Relaxed surfaces of Hf6Ge5 (Ibam)

Miller indices refer to the conventional cell with roughly a = 17.8 Å, b = 8.3 Å, c = 5.5 Å. A slab's termination, or an adsorbate's site, needn't be the most stable one. Unless it was free, the lattice is the bulk crystal's, which may come from another functional.

A (100) slab with H added as an adsorbate (20 Ge, 1 H and 24 Hf atoms), relaxed in r2SCAN with the first 30 atoms held:
45
Lattice="8.3155 0 0 0 11.0581 0 0 0 23.8767" pbc="T T F"
Ge 8.23 1.342 6.681
Ge 8.208 9.732 6.673
Hf 2.216 0.002 7.293
Ge 5.037 -0.001 7.312
Ge 3.27 2.793 7.32
Hf 6.061 2.795 7.326
Ge 5.173 5.528 7.319
Ge 3.254 8.264 7.312
Hf 6.05 8.266 7.316
Hf 2.386 5.529 7.376
Hf 1.054 2.766 8.915
Hf 7.316 5.535 8.949
Hf 1.023 8.295 8.887
Hf 7.255 0 9.011
Hf 4.163 1.381 9.587
Hf 4.187 4.158 9.638
Hf 4.173 6.906 9.628
Hf 4.149 9.668 9.582
Ge 6.72 2.773 9.927
Ge 1.645 5.529 9.936
Ge 6.674 8.289 9.924
Ge 1.638 0.001 9.953
Ge 2.52 2.764 11.424
Ge 2.512 8.294 11.441
Ge 5.753 11.05 11.45
Ge 5.799 5.534 11.452
Hf 8.3 6.917 11.749
Hf 8.286 9.665 11.739
Hf 8.31 1.384 11.79
Hf 0.009 4.155 11.795
Hf 5.225 2.751 12.357
Hf 3.104 0 12.459
Hf 3.142 5.56 12.53
Hf 5.119 8.285 12.458
H 3.714 7.226 13.711
Hf 1.805 8.305 13.986
Ge 7.444 2.748 14.061
Hf 1.958 2.757 14.078
Hf 6.497 5.504 14.074
Ge 0.915 5.556 14.076
Ge 7.307 8.283 14.058
Ge 0.898 11.03 14.054
Hf 6.423 11.022 14.052
Ge 4.248 1.424 14.706
Ge 4.309 4.066 14.691

A (100) slab with N added as an adsorbate (20 Ge, 24 Hf and 1 N atoms), relaxed in r2SCAN with the first 30 atoms held:
45
Lattice="8.3155 0 0 0 11.0581 0 0 0 23.8767" pbc="T T F"
Ge 8.23 1.342 6.681
Ge 8.208 9.732 6.673
Hf 2.216 0.002 7.293
Ge 5.037 -0.001 7.312
Ge 3.27 2.793 7.32
Hf 6.061 2.795 7.326
Ge 5.173 5.528 7.319
Ge 3.254 8.264 7.312
Hf 6.05 8.266 7.316
Hf 2.386 5.529 7.376
Hf 1.054 2.766 8.915
Hf 7.316 5.535 8.949
Hf 1.023 8.295 8.887
Hf 7.255 0 9.011
Hf 4.163 1.381 9.587
Hf 4.187 4.158 9.638
Hf 4.173 6.906 9.628
Hf 4.149 9.668 9.582
Ge 6.72 2.773 9.927
Ge 1.645 5.529 9.936
Ge 6.674 8.289 9.924
Ge 1.638 0.001 9.953
Ge 2.52 2.764 11.424
Ge 2.512 8.294 11.441
Ge 5.753 11.05 11.45
Ge 5.799 5.534 11.452
Hf 8.3 6.917 11.749
Hf 8.286 9.665 11.739
Hf 8.31 1.384 11.79
Hf 0.009 4.155 11.795
Hf 5.209 2.782 12.382
Hf 5.173 8.316 12.479
Hf 3.099 11.027 12.467
Hf 3.13 5.504 12.552
N 4.146 6.989 13.857
Hf 2.347 8.068 14.041
Ge 7.461 8.311 14.035
Hf 6.467 0.018 14.052
Hf 1.874 2.683 14.079
Ge 7.391 2.819 14.07
Ge 0.763 5.633 14.092
Hf 6.002 5.758 14.105
Ge 0.927 10.911 14.076
Ge 4.237 1.36 14.675
Ge 4.143 3.954 14.826

A (100) slab (20 Ge and 24 Hf atoms), relaxed in r2SCAN with the first 30 atoms held:
44
Lattice="8.3155 0 0 0 11.0581 0 0 0 23.8767" pbc="T T F"
Ge 8.23 1.342 6.681
Ge 8.208 9.732 6.673
Hf 2.216 0.002 7.293
Ge 5.037 -0.001 7.312
Ge 3.27 2.793 7.32
Hf 6.061 2.795 7.326
Ge 5.173 5.528 7.319
Ge 3.254 8.264 7.312
Hf 6.05 8.266 7.316
Hf 2.386 5.529 7.376
Hf 1.054 2.766 8.915
Hf 7.316 5.535 8.949
Hf 1.023 8.295 8.887
Hf 7.255 0 9.011
Hf 4.163 1.381 9.587
Hf 4.187 4.158 9.638
Hf 4.173 6.906 9.628
Hf 4.149 9.668 9.582
Ge 6.72 2.773 9.927
Ge 1.645 5.529 9.936
Ge 6.674 8.289 9.924
Ge 1.638 0.001 9.953
Ge 2.52 2.764 11.424
Ge 2.512 8.294 11.441
Ge 5.753 11.05 11.45
Ge 5.799 5.534 11.452
Hf 8.3 6.917 11.749
Hf 8.286 9.665 11.739
Hf 8.31 1.384 11.79
Hf 0.009 4.155 11.795
Hf 5.22 2.764 12.365
Hf 5.157 8.288 12.428
Hf 3.135 5.53 12.489
Hf 3.103 11.056 12.463
Hf 1.776 8.294 14
Hf 1.943 2.763 14.084
Ge 7.438 2.765 14.065
Ge 0.903 5.56 14.065
Hf 6.425 5.555 14.061
Ge 7.299 8.295 14.058
Ge 0.887 11.03 14.057
Hf 6.413 11.029 14.051
Ge 4.242 1.422 14.695
Ge 4.265 4.09 14.702
